Relaxed crystal structures

K2SiH6 (Fm-3m), relaxed in r2SCAN+rVV10:
{"group": "Fm-3m", "cell": {"a": 7.689}, "sites": [["K", "8c", 0.25, 0.25, 0.25], ["Si", "4a", 0, 0, 0], ["H", "24e", 0.2087, 0, 0]]}

K2SnH6 (Fm-3m), relaxed in r2SCAN+rVV10:
{"group": "Fm-3m", "cell": {"a": 8.127}, "sites": [["K", "8c", 0.25, 0.25, 0.25], ["Sn", "4a", 0, 0, 0], ["H", "24e", 0.23, 0, 0]]}

Mg2RuH6 (R-3), relaxed in r2SCAN+rVV10:
{"group": "R-3", "cell": {"a": 4.669, "c": 11.413}, "sites": [["Mg", "6c", 0, 0, 0.25], ["Ru", "3a", 0, 0, 0], ["H", "18f", 0.6648, 0.798, 0.0843]]}

RuCd2H6 (R-3), relaxed in r2SCAN+rVV10:
{"group": "R-3", "cell": {"a": 4.839, "c": 12.071}, "sites": [["Cd", "6c", 0, 0, 0.2502], ["Ru", "3a", 0, 0, 0], ["H", "18f", 0.682, 0.776, 0.0813]]}

RuPb2H6 (Fm-3m), relaxed in r2SCAN+rVV10:
{"group": "Fm-3m", "cell": {"a": 7.456}, "sites": [["Pb", "8c", 0.25, 0.25, 0.25], ["Ru", "4a", 0, 0, 0], ["H", "24e", 0.2305, 0, 0]]}

OsPb2H6 (Fm-3m), relaxed in r2SCAN+rVV10:
{"group": "Fm-3m", "cell": {"a": 7.51}, "sites": [["Pb", "8c", 0.25, 0.25, 0.25], ["Os", "4a", 0, 0, 0], ["H", "24e", 0.2297, 0, 0]]}

Cs2TiH6 (R32), relaxed in r2SCAN:
{"group": "R32", "cell": {"a": 6.809, "c": 15.409}, "sites": [["Cs", "6c", 0, 0, 0.2545], ["Ti", "3a", 0, 0, 0], ["H", "18f", 0.0349, 0.2234, 0.0716]]}

Mg2OsH6 (R-3), relaxed in r2SCAN+rVV10:
{"group": "R-3", "cell": {"a": 4.684, "c": 11.472}, "sites": [["Mg", "6c", 0, 0, 0.25], ["Os", "3a", 0, 0, 0], ["H", "18f", 0.6612, 0.8198, 0.0847]]}

Ba2PdH6 (I4/mmm), relaxed in r2SCAN:
{"group": "I4/mmm", "cell": {"a": 5.478, "c": 8.889}, "sites": [["Ba", "4d", 0, 0.5, 0.25], ["Pd", "2a", 0, 0, 0], ["H", "8h", 0.2138, 0.2138, 0], ["H", "4e", 0, 0, 0.2732]]}

Ba2PdH6 (Fmmm), relaxed in r2SCAN:
{"group": "Fmmm", "cell": {"a": 5.929, "b": 6.253, "c": 14.896}, "sites": [["Ba", "8i", 0, 0, 0.3528], ["Pd", "4a", 0, 0, 0], ["H", "8f", 0.25, 0.25, 0.25], ["H", "8i", 0, 0, 0.1112], ["H", "8h", 0, 0.2599, 0]]}

Ba2PdH6 (C2/m), relaxed in r2SCAN+rVV10:
{"group": "C2/m", "cell": {"a": 5.943, "b": 6.223, "c": 7.637, "beta": 106.51}, "sites": [["Ba", "4i", 0.6746, 0, 0.2931], ["Pd", "2a", 0, 0, 0], ["H", "4h", 0, 0.2516, 0.5], ["H", "4i", 0.146, 0, 0.2201], ["H", "4g", 0, 0.261, 0]]}

Sr2PdH6 (Fmmm), relaxed in r2SCAN:
{"group": "Fmmm", "cell": {"a": 5.672, "b": 5.782, "c": 14.071}, "sites": [["Sr", "8i", 0, 0, 0.3488], ["Pd", "4a", 0, 0, 0], ["H", "8f", 0.25, 0.25, 0.25], ["H", "8h", 0, 0.2809, 0], ["H", "8i", 0, 0, 0.1174]]}

Ba2NiH6 (C2/m), relaxed in r2SCAN+rVV10:
{"group": "C2/m", "cell": {"a": 6.353, "b": 5.974, "c": 6.948, "beta": 99.03}, "sites": [["Ba", "4i", 0.7166, 0, 0.2804], ["Ni", "2a", 0, 0, 0], ["H", "4h", 0, 0.2556, 0.5], ["H", "4i", 0.1693, 0, 0.182], ["H", "4g", 0, 0.2505, 0]]}

Ba2NiH6 (C2/m), relaxed in r2SCAN:
{"group": "C2/m", "cell": {"a": 6.457, "b": 5.971, "c": 6.988, "beta": 98.69}, "sites": [["Ba", "4i", 0.7191, 0, 0.2806], ["Ni", "2a", 0, 0, 0], ["H", "4h", 0, 0.256, 0.5], ["H", "4i", 0.1649, 0, 0.1805], ["H", "4g", 0, 0.2509, 0]]}
